Relaxed structures from a DFT study of a vacancy of In next to a vacancy of O in InGaZnO4 (P2/m); Ga and Zn ordered in rows, on the In site with 6 O at a mean 2.19 Å and the O site with 3 In and 1 Zn at a mean 2.12 Å

They can include metastable forms, forms that only their symmetry keeps from distorting, and reference structures, such as a clean host or a free molecule. Many lattices were held, and may come from another functional. Learned potentials proposed many of the starting structures, and made any amorphous part.

A supercell with the defect (24 Ga, 23 In, 95 O and 24 Zn atoms, net moment 1 μB), relaxed in HSE06:
166
Lattice="-6.6269 -7.6318 8.5523 -6.6422 7.5823 -8.6074 -3.3892 -9.5682 -8.6349" pbc="T T T"
Zn -10.099 -2.025 -17.006
O -9.96 -1.944 -14.922
Ga -8.353 -2.924 -14.608
O -13.355 -5.811 -12.822
O -6.73 -5.764 -12.8
O -10.005 -5.765 -12.69
O -8.372 -2.914 -12.727
O -9.993 -0.093 -12.732
O -8.321 2.775 -12.681
O -11.634 -2.916 -12.649
In -11.681 -4.852 -11.679
In -8.357 -4.856 -11.643
In -10.01 -1.982 -11.578
In -6.688 -1.945 -11.617
In -8.316 0.905 -11.616
O -11.715 -6.773 -10.705
O -6.721 -3.872 -10.651
O -8.359 -6.737 -10.556
O -8.353 -1.016 -10.622
O -10.012 -3.9 -10.534
Zn -11.69 -6.758 -8.717
Zn -5.041 -6.718 -8.705
Zn -6.68 -3.871 -8.666
Ga -8.363 -6.746 -8.625
Ga -10.02 -3.909 -8.594
Ga -11.663 -1.03 -8.59
Zn -8.314 -1.005 -8.639
Ga -5.022 -0.996 -8.596
Ga -6.672 1.864 -8.591
O -13.425 -7.751 -8.513
O -6.744 -7.688 -8.359
O -8.393 -4.863 -8.401
O -10.042 -2.013 -8.411
O -9.972 -7.651 -8.309
O -11.626 -4.827 -8.327
O -4.974 -4.791 -8.284
O -6.606 -1.936 -8.291
O -8.277 0.942 -8.267
O -6.698 3.738 -8.336
O -13.448 -9.638 -6.525
O -6.73 -9.608 -6.458
O -15.07 -6.816 -6.536
O -10.046 -3.926 -6.474
O -11.654 -1.033 -6.47
O -9.982 -9.549 -6.357
O -8.398 -6.755 -6.436
O -11.638 -6.719 -6.372
O -13.269 -3.864 -6.398
O -3.383 -3.87 -6.448
O -5.023 -1.016 -6.442
O -6.695 1.841 -6.412
O -8.353 4.705 -6.414
O -4.922 -6.685 -6.33
O -6.592 -3.824 -6.317
O -8.225 -0.97 -6.343
O -9.929 1.868 -6.276
O -4.927 4.814 -6.316
Ga -8.35 -10.513 -6.176
Ga -10.004 -7.666 -6.162
Ga -11.659 -4.831 -6.152
Zn -11.71 -10.524 -6.11
Zn -13.349 -7.704 -6.094
Zn -6.678 -7.665 -6.084
Zn -8.322 -4.82 -6.068
Ga -4.975 -4.791 -6.12
Zn -9.945 -1.981 -6.128
Ga -6.613 -1.94 -6.113
Ga -8.29 0.917 -6.127
Zn -6.643 3.783 -6.052
Zn -5.078 -10.545 -6.002
Ga -3.356 -7.644 -6.003
Zn -4.986 0.923 -6.035
O -13.114 -2.023 -4.258
O -10.005 -13.26 -4.17
O -8.343 -10.498 -4.226
O -10.007 -7.664 -4.219
O -11.648 -4.831 -4.222
O -4.975 -4.796 -4.176
O -3.467 -2.011 -4.185
O -6.604 -1.934 -4.174
O -8.322 0.903 -4.19
O -11.674 -10.495 -4.121
O -13.307 -7.683 -4.108
O -6.636 -7.647 -4.084
O -8.277 -4.802 -4.084
O -9.846 -2.004 -4.147
O -4.982 0.932 -4.064
O -11.721 0.845 -4.003
In -11.535 -1.121 -3.253
In -11.702 -12.416 -3.136
In -8.35 -12.397 -3.118
In -10.005 -9.565 -3.12
In -6.681 -9.561 -3.073
In -11.657 -6.709 -3.102
In -8.323 -6.715 -3.092
In -9.963 -3.895 -3.093
In -13.343 -3.802 -3.112
In -6.635 -3.842 -3.074
In -8.277 -1.004 -3.086
In -9.974 1.85 -3.083
In -3.284 1.811 -3.05
In -6.633 1.877 -3.064
In -5.017 -6.7 -3.042
In -3.3 -3.862 -2.973
In -4.975 -0.934 -2.955
O -11.683 -14.333 -2.133
O -8.397 -14.344 -2.061
O -6.714 -11.484 -2.084
O -8.356 -8.625 -2.092
O -9.994 -5.788 -2.084
O -11.624 -2.92 -2.11
O -10.016 -11.464 -1.998
O -11.64 -8.62 -1.978
O -13.283 -5.771 -1.974
O -3.376 -5.795 -2.029
O -6.657 -5.74 -1.95
O -8.3 -2.901 -1.961
O -4.996 -2.895 -2.045
O -9.993 -0.076 -2.035
O -6.706 -0.027 -2.04
O -5.024 -8.607 -1.925
O -1.699 -3.086 -1.871
O -3.503 0.069 -1.862
Ga -8.401 -14.379 -0.103
Ga -10.009 -11.502 -0.067
Zn -6.691 -11.482 -0.086
Zn -8.296 -8.594 -0.108
Zn -9.973 -5.759 -0.089
Zn -3.348 -5.743 -0.054
Zn -11.634 -2.902 -0.127
Zn -4.989 -2.877 -0.055
Ga -10.024 -0.058 -0.08
Zn -6.663 -0.021 -0.059
Ga -6.67 -5.745 -0.006
Ga -8.342 -2.89 -0.024
Ga -1.693 -2.901 -0.024
Ga -3.353 -0.016 -0.015
O -9.984 -15.334 0.064
O -8.415 -12.502 0.121
O -11.64 -0.95 0.09
O -10.026 -9.608 0.162
O -11.695 -6.751 0.169
O -5.063 -6.726 0.196
O -6.72 -3.855 0.197
O -8.406 -1.002 0.169
O -1.725 -1.002 0.164
O -6.615 -9.542 0.294
O -8.261 -6.667 0.285
O -9.936 -3.814 0.278
O -3.3 -3.816 0.374
O -4.958 -0.945 0.359
O -6.668 -5.742 2.14
O -8.367 -2.888 2.13
O -8.221 -8.549 2.242
O -9.906 -5.708 2.22
O -4.914 -2.828 2.287
Zn -9.911 -9.545 2.36
Zn -8.327 -12.448 2.508
Ga -6.625 -9.547 2.483
Ga -8.274 -6.668 2.493
Zn -5 -6.691 2.537
Ga -9.95 -3.83 2.454
Zn -6.646 -3.79 2.477
Ga -3.309 -3.813 2.471
O -8.252 -6.515 4.361
In -6.686 -5.592 5.363
